Relaxed surfaces of Mn2Ti5Mg3N10 (P21/m)

Miller indices refer to the conventional cell with roughly a = 25.9 Å, b = 3.0 Å, c = 6.0 Å, beta = 125.2°. A slab's termination, or an adsorbate's site, needn't be the most stable one. Unless it was free, the lattice is the bulk crystal's, which may come from another functional.

A (100) slab with H added as an adsorbate (1 H, 12 Mg, 8 Mn, 40 N and 20 Ti atoms), relaxed in r2SCAN with the first 64 atoms held:
81
Lattice="5.9995 0 0 0.0014 6.0351 0 0 0 33.8422" pbc="T T F"
Mn 0.753 2.262 5.979
Mn 3.752 2.262 5.979
Mn 0.753 5.295 5.993
Mn 3.753 5.295 5.993
N 2.252 0.702 6.094
N 5.252 0.702 6.094
N 2.253 3.838 6.109
N 5.253 3.838 6.109
Ti 2.252 3.779 8.126
Ti 5.252 3.779 8.126
Ti 2.253 0.775 8.155
Ti 5.252 0.775 8.155
N 0.752 2.276 8.167
N 3.752 2.276 8.167
N 0.753 5.285 8.23
N 3.753 5.285 8.23
N 2.252 0.688 10.253
N 5.251 0.688 10.253
Mg 0.752 2.273 10.346
Mg 3.752 2.273 10.346
N 2.253 3.859 10.312
N 5.252 3.859 10.312
Ti 0.753 5.306 10.358
Ti 3.753 5.306 10.358
N 0.752 5.242 12.395
N 3.752 5.242 12.395
Mg 2.251 0.792 12.468
Mg 5.251 0.792 12.468
N 0.752 2.378 12.509
N 3.751 2.378 12.509
Ti 2.252 3.799 12.492
Ti 5.252 3.799 12.492
N 2.251 3.766 14.533
N 5.251 3.766 14.533
Ti 0.751 2.318 14.607
Ti 3.751 2.318 14.607
Mg 0.752 5.345 14.605
Mg 3.751 5.345 14.605
N 2.251 0.891 14.659
N 5.25 0.891 14.659
Ti 2.25 0.857 16.735
Ti 5.25 0.857 16.735
N 0.75 2.284 16.684
N 3.75 2.284 16.684
Mg 2.251 3.864 16.737
Mg 5.25 3.864 16.737
N 0.751 5.444 16.809
N 3.751 5.444 16.809
N 2.249 0.797 18.834
N 5.249 0.797 18.834
Ti 0.75 5.411 18.85
Ti 3.75 5.411 18.85
Mg 0.75 2.382 18.874
Mg 3.749 2.382 18.874
N 2.25 3.967 18.947
N 5.25 3.967 18.947
Mg 2.249 0.901 20.996
Mg 5.249 0.901 20.996
Ti 2.249 3.904 20.984
Ti 5.249 3.904 20.984
N 0.75 5.351 21.03
N 3.75 5.351 21.03
N 0.749 2.487 21.09
N 3.749 2.487 21.09
Ti 0.75 5.415 23.046
N 2.235 3.939 23.128
N 5.264 3.939 23.128
N 2.236 0.885 23.164
N 5.262 0.885 23.164
Ti 0.749 2.381 23.186
Ti 3.749 2.421 23.163
Ti 3.75 5.449 23.212
N 3.75 5.398 25.236
Mn 2.285 0.95 25.342
Mn 5.212 0.949 25.342
N 0.749 2.441 25.252
N 3.749 2.439 25.258
Mn 2.285 3.878 25.336
Mn 5.213 3.877 25.336
N 0.75 5.4 25.575
H 0.75 5.409 26.601

A (100) slab with OH added as an adsorbate (1 H, 12 Mg, 8 Mn, 40 N, 1 O and 20 Ti atoms, net moment 0.7 μB), relaxed in r2SCAN with the first 64 atoms held:
82
Lattice="5.9995 0 0 0.0014 6.0351 0 0 0 33.8422" pbc="T T F"
Mn 0.753 2.262 5.979
Mn 3.752 2.262 5.979
Mn 0.753 5.295 5.993
Mn 3.753 5.295 5.993
N 2.252 0.702 6.094
N 5.252 0.702 6.094
N 2.253 3.838 6.109
N 5.253 3.838 6.109
Ti 2.252 3.779 8.126
Ti 5.252 3.779 8.126
Ti 2.253 0.775 8.155
Ti 5.252 0.775 8.155
N 0.752 2.276 8.167
N 3.752 2.276 8.167
N 0.753 5.285 8.23
N 3.753 5.285 8.23
N 2.252 0.688 10.253
N 5.251 0.688 10.253
Mg 0.752 2.273 10.346
Mg 3.752 2.273 10.346
N 2.253 3.859 10.312
N 5.252 3.859 10.312
Ti 0.753 5.306 10.358
Ti 3.753 5.306 10.358
N 0.752 5.242 12.395
N 3.752 5.242 12.395
Mg 2.251 0.792 12.468
Mg 5.251 0.792 12.468
N 0.752 2.378 12.509
N 3.751 2.378 12.509
Ti 2.252 3.799 12.492
Ti 5.252 3.799 12.492
N 2.251 3.766 14.533
N 5.251 3.766 14.533
Ti 0.751 2.318 14.607
Ti 3.751 2.318 14.607
Mg 0.752 5.345 14.605
Mg 3.751 5.345 14.605
N 2.251 0.891 14.659
N 5.25 0.891 14.659
Ti 2.25 0.857 16.735
Ti 5.25 0.857 16.735
N 0.75 2.284 16.684
N 3.75 2.284 16.684
Mg 2.251 3.864 16.737
Mg 5.25 3.864 16.737
N 0.751 5.444 16.809
N 3.751 5.444 16.809
N 2.249 0.797 18.834
N 5.249 0.797 18.834
Ti 0.75 5.411 18.85
Ti 3.75 5.411 18.85
Mg 0.75 2.382 18.874
Mg 3.749 2.382 18.874
N 2.25 3.967 18.947
N 5.25 3.967 18.947
Mg 2.249 0.901 20.996
Mg 5.249 0.901 20.996
Ti 2.249 3.904 20.984
Ti 5.249 3.904 20.984
N 0.75 5.351 21.03
N 3.75 5.351 21.03
N 0.749 2.487 21.09
N 3.749 2.487 21.09
N 2.25 3.927 23.104
N 5.248 3.929 23.098
N 2.249 0.902 23.179
Ti 0.754 2.403 23.211
Ti 3.745 2.404 23.211
Ti 0.754 5.432 23.237
Ti 3.744 5.433 23.241
N 5.248 0.904 23.252
N 0.743 2.494 25.213
N 3.765 2.481 25.229
N 0.742 5.364 25.201
N 3.749 5.356 25.197
Mn 5.251 3.927 25.344
Mn 2.243 0.91 25.403
Mn 5.247 0.922 25.412
Mn 2.248 3.918 25.351
O 5.281 0.839 27.233
H 4.961 1.648 27.646

A (100) slab (12 Mg, 8 Mn, 40 N and 20 Ti atoms), relaxed in r2SCAN with the first 64 atoms held:
80
Lattice="5.9995 0 0 0.0014 6.0351 0 0 0 33.8422" pbc="T T F"
Mn 0.753 2.262 5.979
Mn 3.752 2.262 5.979
Mn 0.753 5.295 5.993
Mn 3.753 5.295 5.993
N 2.252 0.702 6.094
N 5.252 0.702 6.094
N 2.253 3.838 6.109
N 5.253 3.838 6.109
Ti 2.252 3.779 8.126
Ti 5.252 3.779 8.126
Ti 2.253 0.775 8.155
Ti 5.252 0.775 8.155
N 0.752 2.276 8.167
N 3.752 2.276 8.167
N 0.753 5.285 8.23
N 3.753 5.285 8.23
N 2.252 0.688 10.253
N 5.251 0.688 10.253
Mg 0.752 2.273 10.346
Mg 3.752 2.273 10.346
N 2.253 3.859 10.312
N 5.252 3.859 10.312
Ti 0.753 5.306 10.358
Ti 3.753 5.306 10.358
N 0.752 5.242 12.395
N 3.752 5.242 12.395
Mg 2.251 0.792 12.468
Mg 5.251 0.792 12.468
N 0.752 2.378 12.509
N 3.751 2.378 12.509
Ti 2.252 3.799 12.492
Ti 5.252 3.799 12.492
N 2.251 3.766 14.533
N 5.251 3.766 14.533
Ti 0.751 2.318 14.607
Ti 3.751 2.318 14.607
Mg 0.752 5.345 14.605
Mg 3.751 5.345 14.605
N 2.251 0.891 14.659
N 5.25 0.891 14.659
Ti 2.25 0.857 16.735
Ti 5.25 0.857 16.735
N 0.75 2.284 16.684
N 3.75 2.284 16.684
Mg 2.251 3.864 16.737
Mg 5.25 3.864 16.737
N 0.751 5.444 16.809
N 3.751 5.444 16.809
N 2.249 0.797 18.834
N 5.249 0.797 18.834
Ti 0.75 5.411 18.85
Ti 3.75 5.411 18.85
Mg 0.75 2.382 18.874
Mg 3.749 2.382 18.874
N 2.25 3.967 18.947
N 5.25 3.967 18.947
Mg 2.249 0.901 20.996
Mg 5.249 0.901 20.996
Ti 2.249 3.904 20.984
Ti 5.249 3.904 20.984
N 0.75 5.351 21.03
N 3.75 5.351 21.03
N 0.749 2.487 21.09
N 3.749 2.487 21.09
N 2.249 3.925 23.111
N 5.249 3.925 23.111
N 2.249 0.899 23.174
N 5.249 0.899 23.173
Ti 0.749 2.399 23.187
Ti 3.749 2.4 23.187
Ti 0.75 5.432 23.217
Ti 3.75 5.432 23.217
N 0.749 2.471 25.247
N 3.749 2.471 25.247
N 0.749 5.375 25.233
N 3.75 5.374 25.233
Mn 2.249 3.915 25.348
Mn 5.249 3.915 25.349
Mn 2.249 0.914 25.362
Mn 5.248 0.914 25.361
